Relaxed point defects in Pt3Rh3Sn2Bi4 (P-3m1)

Each is one defect in a periodic cell, named by the atoms that it adds and removes. Nearby atoms may have rearranged, and its site needn't be the most stable one. Unless it was free, the lattice is the bulk crystal's, which may come from another functional.

One Rh vacancy (Bi28Pt21Rh20Sn14), relaxed in r2SCAN+rVV10:
83
Lattice="0 0 -16.9286 8.2754 7.1667 -16.9286 10.3443 -3.5834 16.9286" pbc="T T T"
Bi 10.318 5.991 -23.956
Rh 6.195 3.569 -22.578
Sn 8.283 4.769 -21.278
Sn 12.408 4.785 -21.268
Pt 6.214 3.588 -19.863
Pt 10.34 3.576 -19.868
Bi 4.14 2.392 -18.391
Bi 8.277 2.385 -18.391
Bi 10.34 5.97 -18.398
Pt 6.208 3.585 -16.926
Pt 10.344 3.585 -16.931
Pt 14.484 3.583 -16.931
Bi 2.069 1.19 -15.459
Bi 6.207 1.194 -15.461
Bi 8.271 4.78 -15.459
Bi 12.417 4.777 -15.466
Pt 0 0 -13.985
Pt 4.142 -0.007 -13.989
Pt 6.198 3.583 -13.989
Pt 10.344 3.592 -13.995
Pt 14.49 3.58 -13.995
Sn 4.129 2.388 -12.589
Sn 8.279 2.397 -12.589
Sn 12.413 2.389 -12.618
Sn 16.547 2.378 -12.579
Sn 10.356 5.975 -12.579
Rh 0 0 -11.257
Rh 4.152 0.03 -11.274
Rh 8.242 -0.003 -11.274
Rh 6.225 3.556 -11.274
Rh 10.351 3.566 -11.279
Rh 14.464 3.587 -11.279
Bi 2.039 1.181 -9.902
Bi 10.336 1.201 -9.868
Bi 14.481 1.184 -9.868
Bi 8.279 4.81 -9.902
Bi 12.423 4.782 -9.868
Bi 6.207 1.194 -9.813
Rh 8.307 -0.052 -8.459
Rh 12.384 -0.053 -8.469
Rh 4.077 -0.001 -8.459
Rh 6.236 3.636 -8.459
Rh 10.313 3.636 -8.469
Rh 14.543 3.584 -8.469
Bi 6.196 -1.199 -7.061
Bi 4.139 2.4 -7.061
Bi 8.284 2.382 -7.061
Bi 12.413 2.389 -7.116
Bi 10.341 -1.227 -7.027
Bi 16.58 2.402 -7.027
Rh 0 0 -5.672
Rh 12.394 0.028 -5.655
Rh 10.378 3.586 -5.655
Rh 14.468 3.553 -5.655
Rh 4.156 -0.003 -5.65
Rh 8.269 0.017 -5.65
Sn 8.264 -2.391 -4.35
Sn 2.073 1.206 -4.35
Sn 6.207 1.194 -4.311
Sn 10.341 1.186 -4.339
Sn 14.491 1.195 -4.339
Pt 0 0 -2.943
Pt 4.13 0.004 -2.934
Pt 8.276 -0.008 -2.934
Pt 12.422 0 -2.94
Pt 14.477 3.591 -2.94
Bi 6.203 -1.194 -1.463
Bi 10.348 -1.197 -1.47
Bi 12.413 2.389 -1.467
Bi 16.551 2.394 -1.47
Pt 0 0 0
Pt 4.136 0 0.002
Pt 8.276 -0.002 0.002
Pt 12.412 -0.001 -0.002
Bi 8.28 -2.387 1.47
Bi 10.343 1.198 1.463
Bi 14.48 1.191 1.463
Pt 8.28 0.008 2.94
Pt 12.406 -0.005 2.934
Sn 6.212 -1.202 4.339
Sn 10.336 -1.186 4.35
Rh 12.425 0.014 5.65
Bi 8.302 -2.408 7.027

One Sn vacancy (Bi28Pt21Rh21Sn13), relaxed in r2SCAN+rVV10:
83
Lattice="0 0 -16.9286 8.2754 7.1667 -16.9286 10.3443 -3.5834 16.9286" pbc="T T T"
Bi 10.344 5.978 -24.013
Rh 6.21 3.58 -22.59
Rh 8.271 7.162 -22.587
Sn 8.279 4.773 -21.264
Sn 12.411 4.783 -21.274
Pt 6.197 3.58 -19.868
Pt 10.363 3.598 -19.856
Pt 8.279 7.151 -19.86
Bi 4.102 2.402 -18.377
Bi 8.278 2.382 -18.405
Bi 10.326 5.966 -18.332
Pt 6.169 3.536 -16.923
Pt 10.34 3.465 -16.887
Pt 14.588 3.629 -16.874
Bi 6.31 1.128 -15.46
Bi 8.259 4.806 -15.494
Bi 12.402 4.764 -15.503
Bi 2.063 1.213 -15.446
Pt 0.006 0.005 -13.996
Pt 4.194 -0.021 -14.026
Pt 6.247 3.54 -14.02
Pt 10.301 3.559 -14.032
Pt 14.483 3.631 -14.02
Sn 10.356 5.962 -12.655
Sn 4.145 2.379 -12.629
Sn 8.267 2.36 -12.578
Sn 12.413 2.4 -12.643
Sn 16.547 2.382 -12.641
Rh 8.295 -0.01 -11.385
Rh 4.11 -0.001 -11.31
Rh 6.18 3.607 -11.308
Rh 10.36 3.601 -11.319
Rh 14.466 3.554 -11.312
Bi 10.341 1.179 -9.95
Bi 2.044 1.214 -9.929
Bi 6.239 1.174 -9.947
Bi 14.44 1.178 -9.895
Bi 8.274 4.811 -9.938
Bi 12.423 4.782 -9.901
Rh 4.14 0.013 -8.496
Rh 8.288 -0.013 -8.497
Rh 12.384 -0.003 -8.471
Rh 6.206 3.579 -8.499
Rh 10.34 3.585 -8.499
Rh 14.503 3.588 -8.493
Bi 6.21 -1.194 -7.084
Bi 10.335 -1.199 -7.063
Bi 4.136 2.396 -7.08
Bi 8.273 2.386 -7.09
Bi 12.41 2.395 -7.081
Bi 16.554 2.382 -7.076
Rh 4.144 0.002 -5.668
Rh 8.269 0.009 -5.685
Rh 12.412 0 -5.657
Rh 10.336 3.59 -5.667
Rh 14.481 3.579 -5.66
Sn 8.276 -2.395 -4.347
Sn 2.064 1.191 -4.34
Sn 6.187 1.195 -4.344
Sn 10.344 1.214 -4.347
Sn 14.482 1.195 -4.345
Pt 8.265 0.004 -2.992
Pt 4.108 -0.002 -2.934
Pt 12.404 0.027 -2.942
Pt 14.488 3.581 -2.933
Bi 6.204 -1.193 -1.478
Bi 10.347 -1.188 -1.498
Bi 12.432 2.403 -1.429
Bi 16.551 2.391 -1.442
Pt 8.298 -0.026 -0.063
Pt 10.264 -3.508 0.034
Pt 4.159 0.042 0.01
Pt 12.337 0.062 0.04
Bi 14.47 1.19 1.502
Bi 10.196 1.056 1.639
Bi 8.321 -2.187 1.651
Pt 12.411 -0.012 2.946
Sn 6.232 -1.17 4.35
Pt 10.358 -1.196 4.331
Rh 10.353 -3.57 5.592
Rh 12.402 0.011 5.605
Bi 8.298 -2.385 6.962
Rh 10.338 -3.575 8.447

One Bi vacancy (Bi27Pt21Rh21Sn14), relaxed in r2SCAN+rVV10:
83
Lattice="0 0 -16.9286 8.2754 7.1667 -16.9286 10.3443 -3.5834 16.9286" pbc="T T T"
Pt 8.274 7.165 -30.879
Rh 8.271 7.163 -28.17
Rh 8.267 7.16 -25.383
Bi 10.348 5.974 -23.947
Rh 6.21 3.563 -22.522
Sn 8.268 4.833 -21.221
Sn 12.425 4.779 -21.225
Pt 6.184 3.628 -19.815
Pt 10.364 3.663 -19.826
Bi 4.111 2.4 -18.357
Bi 8.296 2.38 -18.394
Bi 10.227 6.092 -18.346
Pt 14.505 3.527 -16.907
Pt 6.234 3.621 -16.937
Pt 10.323 3.679 -16.922
Bi 1.896 1.131 -15.621
Bi 6.243 1.178 -15.526
Bi 8.265 4.872 -15.471
Bi 12.434 4.781 -15.448
Pt 4.072 0.067 -14.04
Pt 6.244 3.558 -14.008
Pt 10.325 3.565 -14.009
Pt 14.564 3.624 -14.041
Sn 4.127 2.389 -12.625
Sn 8.28 2.361 -12.621
Sn 12.435 2.378 -12.645
Sn 16.548 2.378 -12.595
Sn 10.355 5.967 -12.594
Rh 4.152 -0.004 -11.301
Rh 8.274 -0.009 -11.302
Rh 6.198 3.571 -11.286
Rh 10.358 3.56 -11.289
Rh 14.468 3.576 -11.304
Bi 2.076 1.184 -9.875
Bi 6.206 1.188 -9.868
Bi 10.349 1.19 -9.874
Bi 14.483 1.192 -9.872
Bi 8.277 4.762 -9.878
Bi 12.413 4.771 -9.874
Rh 4.137 -0.009 -8.453
Rh 8.284 0.003 -8.46
Rh 12.423 -0.014 -8.455
Rh 6.211 3.576 -8.452
Rh 10.337 3.577 -8.444
Rh 14.48 3.579 -8.448
Bi 10.345 -1.19 -7.054
Bi 6.214 -1.197 -7.019
Bi 4.143 2.39 -7.02
Bi 8.269 2.383 -7.017
Bi 12.408 2.381 -7.026
Bi 16.552 2.375 -7.016
Rh 4.161 0.015 -5.605
Rh 8.299 -0.011 -5.609
Rh 12.391 -0.009 -5.61
Rh 10.33 3.577 -5.605
Rh 14.476 3.562 -5.608
Sn 8.27 -2.387 -4.284
Sn 14.428 1.148 -4.258
Sn 2.075 1.204 -4.277
Sn 10.34 1.191 -4.257
Sn 6.262 1.17 -4.237
Pt 8.364 -0.071 -2.857
Pt 12.304 -0.067 -2.854
Pt 4.15 -0.04 -2.883
Pt 14.491 3.519 -2.892
Pt 10.332 -1.285 -1.413
Bi 6.229 -1.234 -1.425
Bi 12.385 2.377 -1.416
Bi 16.678 2.477 -1.417
Pt 4.128 -0.007 0.012
Pt 8.345 -0.035 -0.033
Pt 12.311 -0.037 -0.016
Bi 8.469 -2.466 1.273
Bi 14.454 1.14 1.447
Bi 10.321 1.202 1.429
Pt 8.259 -0.093 2.889
Pt 12.401 -0.058 2.897
Sn 6.193 -1.199 4.286
Sn 10.34 -1.203 4.33
Rh 12.409 -0.001 5.632
Bi 8.261 -2.394 7.054
Rh 10.348 -3.546 11.268
Pt 10.34 -3.49 13.987
